Relaxed structures from a DFT study of Cu substituting for Al at the Σ3 (112)[1-10] symmetric tilt grain boundary in CsCl-type RhAl

They can include metastable forms and reference structures, such as a clean host or a free molecule. Learned potentials proposed many of the starting structures, and made any amorphous part.

A slab (Al95CuRh96), relaxed in r2SCAN with the first 24 atoms held:
192
Lattice="8.4246 5.159 0 -8.4246 5.159 0 0 0 41.01" pbc="T T F"
Rh -4.213 4.344 18.525
Rh 0 4.344 18.525
Rh 4.213 4.344 18.525
Rh 0 9.503 18.525
Al 0 1.785 18.557
Al -4.212 6.944 18.557
Al 0 6.944 18.557
Al 4.212 6.944 18.557
Rh -2.107 2.648 19.896
Rh 2.106 2.648 19.896
Al -6.319 5.22 19.896
Al -2.106 5.22 19.896
Al 2.106 5.22 19.896
Al 6.318 5.22 19.896
Rh -2.106 7.807 19.896
Rh 2.106 7.807 19.896
Al 0 1.784 21.236
Al -4.212 6.943 21.236
Al 0 6.943 21.236
Al 4.212 6.943 21.236
Rh -4.213 4.344 21.27
Rh 0 4.344 21.27
Rh 4.213 4.344 21.27
Rh 0 9.503 21.27
Al -4.218 3.424 6.513
Al -0.006 3.424 6.513
Al 4.206 3.424 6.513
Al -0.006 8.583 6.513
Rh -0.006 0.835 6.588
Rh -4.218 5.994 6.588
Rh -0.006 5.994 6.588
Rh 4.206 5.994 6.588
Al -2.113 1.676 7.527
Al 2.099 1.676 7.527
Al -2.113 6.835 7.527
Al 2.099 6.835 7.527
Rh -6.325 4.232 7.652
Rh -2.112 4.232 7.652
Rh 2.1 4.232 7.652
Rh 6.312 4.232 7.652
Rh -0.008 2.57 8.916
Al -4.22 5.155 8.858
Al -0.008 5.155 8.858
Al 4.205 5.155 8.858
Al 8.417 5.155 8.858
Rh -4.22 7.729 8.916
Rh -0.008 7.729 8.916
Rh 4.204 7.729 8.916
Al -2.114 3.442 10.039
Al 2.099 3.442 10.039
Al -2.114 8.601 10.039
Al 2.099 8.601 10.039
Rh -6.326 6.025 10.101
Rh -2.114 6.025 10.101
Rh 2.099 6.025 10.101
Rh 6.311 6.025 10.101
Al -0.007 1.723 11.295
Rh -4.219 4.303 11.305
Rh -0.007 4.303 11.305
Rh 4.205 4.303 11.305
Al -4.219 6.882 11.295
Al -0.007 6.882 11.295
Al 4.206 6.882 11.295
Rh -0.007 9.461 11.305
Rh -2.112 2.601 12.523
Rh 2.1 2.601 12.523
Al -6.324 5.173 12.501
Al -2.112 5.173 12.501
Al 2.1 5.173 12.501
Al 6.313 5.173 12.501
Rh -2.112 7.76 12.523
Rh 2.1 7.76 12.523
Rh -0.005 0.875 13.722
Al -4.217 3.462 13.721
Al -0.005 3.462 13.721
Al 4.207 3.462 13.721
Rh -4.217 6.034 13.722
Rh -0.005 6.034 13.722
Rh 4.207 6.034 13.722
Al -0.005 8.621 13.721
Al -2.11 1.744 14.948
Al 2.102 1.744 14.948
Rh -6.322 4.33 14.946
Rh -2.11 4.33 14.946
Rh 2.103 4.33 14.946
Rh 6.315 4.33 14.946
Al -2.11 6.903 14.948
Al 2.103 6.903 14.948
Rh -4.215 2.607 16.123
Rh -0.002 2.607 16.123
Rh 4.21 2.607 16.123
Rh -0.002 7.766 16.123
Al -0.003 0.034 16.169
Al -4.215 5.193 16.169
Al -0.003 5.193 16.169
Al 4.21 5.193 16.169
Al -2.107 3.476 17.414
Al 2.105 3.476 17.414
Rh -6.32 6.069 17.387
Rh -2.107 6.069 17.387
Rh 2.105 6.069 17.387
Rh 6.317 6.069 17.387
Al -2.107 8.635 17.413
Al 2.105 8.635 17.414
Al -2.107 3.477 22.377
Al 2.106 3.476 22.377
Rh -6.319 6.07 22.406
Rh -2.107 6.07 22.406
Rh 2.105 6.07 22.406
Rh 6.317 6.07 22.406
Al -2.107 8.635 22.377
Al 2.106 8.636 22.377
Al -0.002 0.035 23.624
Al -4.214 5.194 23.626
Al -0.002 5.194 23.624
Al 4.21 5.194 23.624
Rh -4.214 2.609 23.671
Rh -0.002 2.609 23.671
Rh 4.211 2.609 23.672
Rh -0.002 7.768 23.671
Al -2.109 1.744 24.84
Al 2.104 1.743 24.841
Rh 6.316 4.327 24.85
Al -2.109 6.902 24.841
Al 2.103 6.902 24.84
Rh -6.321 4.328 24.85
Rh -2.109 4.328 24.85
Rh 2.104 4.327 24.85
Rh -0.004 0.88 26.069
Al -4.216 3.467 26.075
Al -0.003 3.465 26.074
Al 4.209 3.465 26.076
Rh -4.216 6.04 26.075
Rh -0.004 6.039 26.069
Rh 4.208 6.04 26.068
Al -0.004 8.624 26.074
Rh -2.111 2.598 27.275
Rh 2.102 2.595 27.279
Al -6.323 5.176 27.284
Al -2.111 5.176 27.284
Al 2.102 5.176 27.28
Al 6.313 5.176 27.28
Rh -2.111 7.754 27.279
Rh 2.102 7.757 27.275
Al -0.006 1.73 28.507
Rh -4.218 4.32 28.492
Rh -0.005 4.317 28.487
Rh 4.206 4.322 28.484
Al -4.218 6.895 28.524
Al -0.005 6.889 28.506
Al 4.207 6.894 28.51
Rh -0.007 9.476 28.487
Al -2.112 3.441 29.712
Al 2.102 3.44 29.711
Rh -6.33 6.018 29.703
Rh -2.106 6.018 29.703
Rh 2.101 6.026 29.689
Rh 6.312 6.026 29.689
Al -2.114 8.598 29.711
Al 2.1 8.6 29.712
Rh -4.218 2.594 30.905
Rh -0.01 2.578 30.903
Rh 4.206 2.587 30.898
Rh -0.002 7.736 30.903
Al -4.219 5.171 30.979
Al -0.001 5.161 30.975
Al 4.206 5.155 30.975
Al 8.413 5.161 30.975
Al -2.109 1.715 32.143
Rh -6.329 4.292 32.09
Rh -2.108 4.291 32.089
Rh 2.092 4.293 32.071
Rh 6.32 4.293 32.07
Al 2.097 6.874 32.143
Al 2.115 1.727 32.154
Al -2.126 6.886 32.153
Rh 4.207 6.006 33.322
Rh -0.015 0.785 33.37
Rh 0.005 5.944 33.369
Rh -4.216 5.969 33.361
Al -4.218 3.42 33.481
Al 0.002 3.39 33.459
Cu 4.207 3.468 33.51
Al -0.013 8.549 33.458
Rh 2.072 2.523 34.415
Rh -2.1 2.562 34.417
Rh -2.082 7.682 34.415
Rh 2.089 7.721 34.417
Al -6.329 5.136 34.495
Al -2.105 5.135 34.493
Al 2.159 5.107 34.456
Al 6.255 5.109 34.455

A slab (Al95CuRh96), relaxed in r2SCAN with the first 24 atoms held:
192
Lattice="8.4246 5.159 0 -8.4246 5.159 0 0 0 41.01" pbc="T T F"
Rh -4.213 4.344 18.525
Rh 0 4.344 18.525
Rh 4.213 4.344 18.525
Rh 0 9.503 18.525
Al 0 1.785 18.557
Al -4.212 6.944 18.557
Al 0 6.944 18.557
Al 4.212 6.944 18.557
Rh -2.107 2.648 19.896
Rh 2.106 2.648 19.896
Al -6.319 5.22 19.896
Al -2.106 5.22 19.896
Al 2.106 5.22 19.896
Al 6.318 5.22 19.896
Rh -2.106 7.807 19.896
Rh 2.106 7.807 19.896
Al 0 1.784 21.236
Al -4.212 6.943 21.236
Al 0 6.943 21.236
Al 4.212 6.943 21.236
Rh -4.213 4.344 21.27
Rh 0 4.344 21.27
Rh 4.213 4.344 21.27
Rh 0 9.503 21.27
Al -4.219 3.422 6.519
Al -0.007 3.422 6.519
Al 4.205 3.422 6.519
Al -0.007 8.581 6.519
Rh -0.007 0.832 6.594
Rh -4.22 5.991 6.594
Rh -0.007 5.991 6.594
Rh 4.205 5.991 6.594
Al -2.114 1.675 7.532
Al 2.098 1.675 7.532
Al -2.114 6.834 7.532
Al 2.098 6.834 7.532
Rh -6.326 4.23 7.657
Rh -2.113 4.23 7.657
Rh 2.099 4.23 7.657
Rh 6.311 4.23 7.657
Rh -0.009 2.568 8.921
Al -4.221 5.153 8.864
Al -0.009 5.153 8.864
Al 4.204 5.153 8.864
Al 8.416 5.153 8.864
Rh -4.221 7.727 8.921
Rh -0.009 7.727 8.921
Rh 4.203 7.727 8.921
Al -2.115 3.44 10.043
Al 2.098 3.44 10.043
Al -2.115 8.599 10.043
Al 2.098 8.599 10.043
Rh -6.327 6.023 10.106
Rh -2.115 6.023 10.106
Rh 2.098 6.023 10.106
Rh 6.31 6.023 10.106
Al -0.007 1.722 11.299
Rh -4.22 4.301 11.309
Rh -0.008 4.301 11.309
Rh 4.204 4.301 11.309
Al -4.22 6.881 11.299
Al -0.007 6.881 11.299
Al 4.205 6.881 11.299
Rh -0.008 9.46 11.309
Rh -2.113 2.6 12.526
Rh 2.099 2.6 12.526
Al -6.325 5.172 12.504
Al -2.113 5.172 12.505
Al 2.099 5.172 12.504
Al 6.312 5.172 12.504
Rh -2.113 7.759 12.525
Rh 2.099 7.759 12.526
Rh -0.006 0.874 13.724
Al -4.218 3.461 13.724
Al -0.006 3.461 13.724
Al 4.207 3.461 13.724
Rh -4.218 6.033 13.724
Rh -0.005 6.033 13.724
Rh 4.207 6.033 13.724
Al -0.005 8.62 13.724
Al -2.11 1.743 14.95
Al 2.102 1.743 14.95
Rh -6.323 4.329 14.947
Rh -2.11 4.329 14.948
Rh 2.102 4.329 14.947
Rh 6.314 4.329 14.947
Al -2.11 6.902 14.95
Al 2.102 6.902 14.95
Rh -4.215 2.607 16.124
Rh -0.003 2.607 16.124
Rh 4.209 2.607 16.124
Rh -0.003 7.765 16.124
Al -0.003 0.033 16.17
Al -4.215 5.192 16.17
Al -0.003 5.192 16.17
Al 4.21 5.192 16.17
Al -2.107 3.476 17.415
Al 2.105 3.476 17.415
Rh -6.32 6.069 17.388
Rh -2.108 6.069 17.388
Rh 2.105 6.069 17.388
Rh 6.317 6.069 17.388
Al -2.107 8.635 17.415
Al 2.105 8.635 17.415
Al -2.107 3.478 22.378
Al 2.106 3.478 22.377
Rh -6.319 6.071 22.405
Rh -2.107 6.071 22.406
Rh 2.105 6.071 22.405
Rh 6.317 6.071 22.404
Al -2.107 8.636 22.377
Al 2.106 8.637 22.377
Al -0.002 0.038 23.623
Al -4.214 5.197 23.624
Al -0.002 5.196 23.624
Al 4.21 5.197 23.623
Rh -4.214 2.613 23.669
Rh -0.002 2.613 23.669
Rh 4.211 2.612 23.669
Rh -0.002 7.771 23.669
Al -2.108 1.748 24.838
Al 2.104 1.747 24.839
Rh -6.321 4.332 24.847
Rh 2.104 4.332 24.847
Rh 6.316 4.333 24.845
Al -2.109 6.907 24.841
Al 2.103 6.906 24.839
Rh -2.109 4.333 24.852
Rh -0.004 0.886 26.064
Al -4.216 3.471 26.073
Al -0.003 3.471 26.073
Al 4.21 3.471 26.072
Rh -4.216 6.044 26.066
Rh -0.004 6.044 26.066
Rh 4.21 6.045 26.064
Al -0.004 8.63 26.072
Rh -2.11 2.602 27.273
Rh 2.104 2.6 27.272
Al -6.325 5.181 27.279
Al -2.111 5.184 27.288
Al 2.104 5.181 27.279
Al 6.314 5.181 27.28
Rh -2.11 7.767 27.27
Rh 2.099 7.759 27.271
Al -0.003 1.738 28.505
Rh -4.226 4.32 28.481
Rh 0.004 4.319 28.481
Rh 4.212 4.327 28.479
Al -4.215 6.897 28.507
Al -0.007 6.897 28.506
Al 4.206 6.897 28.504
Rh -0.01 9.486 28.479
Al -2.112 3.449 29.704
Al 2.107 3.45 29.709
Rh -6.325 6.028 29.69
Rh -2.111 6.021 29.672
Rh 2.102 6.028 29.689
Rh 6.313 6.031 29.691
Al -2.111 8.588 29.739
Al 2.094 8.609 29.709
Rh -4.223 2.594 30.897
Rh 0 2.594 30.897
Rh 4.187 2.609 30.891
Rh 0.014 7.767 30.89
Al -0.007 0.018 30.965
Al -4.191 5.197 30.971
Al -0.032 5.197 30.971
Al 4.208 5.177 30.965
Al -2.111 1.725 32.149
Al 2.103 1.736 32.139
Rh -6.316 4.315 32.078
Rh -2.111 4.273 32.075
Rh 2.094 4.315 32.078
Rh 6.313 4.324 32.095
Cu -2.111 6.879 32.124
Al 2.099 6.895 32.138
Rh 0.007 0.815 33.358
Al 4.225 3.402 33.429
Rh -4.226 5.969 33.354
Rh 0.007 5.969 33.354
Rh 4.198 5.974 33.357
Al -0.021 8.56 33.428
Al -4.213 3.417 33.454
Al -0.007 3.417 33.455
Rh -2.11 2.581 34.423
Rh 2.105 2.596 34.407
Al -2.109 5.21 34.423
Rh -2.109 7.795 34.442
Rh 2.101 7.755 34.407
Al -6.308 5.171 34.475
Al 2.09 5.171 34.475
Al 6.314 5.175 34.501
